Relaxed structures: Fm-3m AgCl(100) on I41/a SrWO4(001)

2 cells of AgCl(100) on 1 of SrWO4(001), with [010] along [100]; the film is strained by −1.7% and −1.7% in the plane and +1.9% along its normal. The learned potential PET-MAD placed the film on the substrate, for up to three pairs of terminations. DFT then relaxed up to 6 Å on each side of the interface, with the rest of the substrate held and the rest of the film rigid, and the same atoms of each slab alone.

The interface (16 Ag, 16 Cl, 28 O, 7 Sr and 7 W atoms), relaxed in r2SCAN+rVV10:
74
Lattice="5.4062 0 0 0 5.4062 0 0 0 56" pbc="T T F"
O 4.549 1.18 7.276
O 0.85 4.234 7.274
Sr 2.697 2.704 8.226
W 5.401 0.002 8.275
O 1.288 0.875 9.194
O 4.111 4.533 9.192
O 4.134 1.89 10.181
O 1.267 3.517 10.182
W 5.404 2.703 11.143
Sr 2.701 0 11.155
O 0.777 1.449 12.142
O 4.627 3.958 12.143
O 3.48 1.431 13.142
O 1.926 3.975 13.142
Sr 0 0 14.13
W 2.703 2.703 14.13
O 1.431 1.926 15.119
O 3.975 3.48 15.119
O 3.975 0.777 16.103
O 1.431 4.629 16.103
W 2.703 0 17.091
Sr 0 2.703 17.091
O 1.926 1.272 18.08
O 3.48 4.134 18.08
O 4.629 1.272 19.063
O 0.777 4.134 19.063
W 0 0 20.052
Sr 2.703 2.703 20.052
O 1.272 0.777 21.04
O 4.134 4.629 21.04
O 4.171 1.92 22.037
O 1.238 3.483 22.038
Sr 2.705 5.403 22.995
W 0.002 2.7 23.057
O 0.845 1.443 24.022
O 4.57 3.961 24.02
O 3.608 1.423 24.901
O 1.811 3.978 24.911
W 2.711 2.698 25.805
Sr 0.007 5.404 26.008
O 1.566 1.827 26.837
O 3.87 3.556 26.832
Cl 1.234 4.319 28.791
Cl 4.16 1.137 28.879
Ag 3.835 3.839 29.23
Ag 1.442 1.698 29.258
Ag 4.65 0.814 31.601
Ag 1.919 3.584 31.552
Cl 1.933 0.873 31.792
Cl 4.626 3.529 31.782
Ag 1.92 0.853 34.522
Cl 4.623 0.853 34.522
Cl 1.92 3.557 34.522
Ag 4.623 3.557 34.522
Cl 1.92 0.853 37.326
Ag 4.623 0.853 37.326
Ag 1.92 3.557 37.326
Cl 4.623 3.557 37.326
Ag 1.92 0.853 40.129
Cl 4.623 0.853 40.129
Cl 1.92 3.557 40.129
Ag 4.623 3.557 40.129
Cl 1.92 0.853 42.933
Ag 4.623 0.853 42.933
Ag 1.92 3.557 42.933
Cl 4.623 3.557 42.933
Cl 4.663 0.883 45.687
Cl 1.96 3.586 45.687
Ag 1.956 0.88 45.845
Ag 4.659 3.583 45.845
Ag 4.651 0.879 48.409
Ag 1.948 3.582 48.409
Cl 1.95 0.884 48.665
Cl 4.653 3.587 48.665

The strained slab of Fm-3m AgCl(100) alone (16 Ag and 16 Cl atoms), relaxed in r2SCAN+rVV10:
32
Lattice="5.4062 0 0 0 5.4062 0 0 0 33.6" pbc="T T F"
Cl 4.063 1.39 6.888
Cl 1.36 4.097 6.88
Ag 1.314 1.441 7.285
Ag 4.016 4.139 7.29
Ag 4.637 0.818 9.619
Ag 1.936 3.522 9.602
Cl 1.927 0.826 9.866
Cl 4.632 3.529 9.868
Ag 1.919 0.834 12.606
Cl 4.623 0.834 12.606
Cl 1.919 3.537 12.606
Ag 4.623 3.537 12.606
Cl 1.919 0.834 15.41
Ag 4.623 0.834 15.41
Ag 1.919 3.537 15.41
Cl 4.623 3.537 15.41
Ag 1.919 0.834 18.213
Cl 4.623 0.834 18.213
Cl 1.919 3.537 18.213
Ag 4.623 3.537 18.213
Cl 1.919 0.834 21.016
Ag 4.623 0.834 21.016
Ag 1.919 3.537 21.016
Cl 4.623 3.537 21.016
Cl 4.662 0.864 23.771
Cl 1.959 3.567 23.771
Ag 1.956 0.86 23.929
Ag 4.659 3.563 23.929
Ag 4.651 0.86 26.492
Ag 1.948 3.563 26.492
Cl 1.95 0.865 26.749
Cl 4.653 3.568 26.749
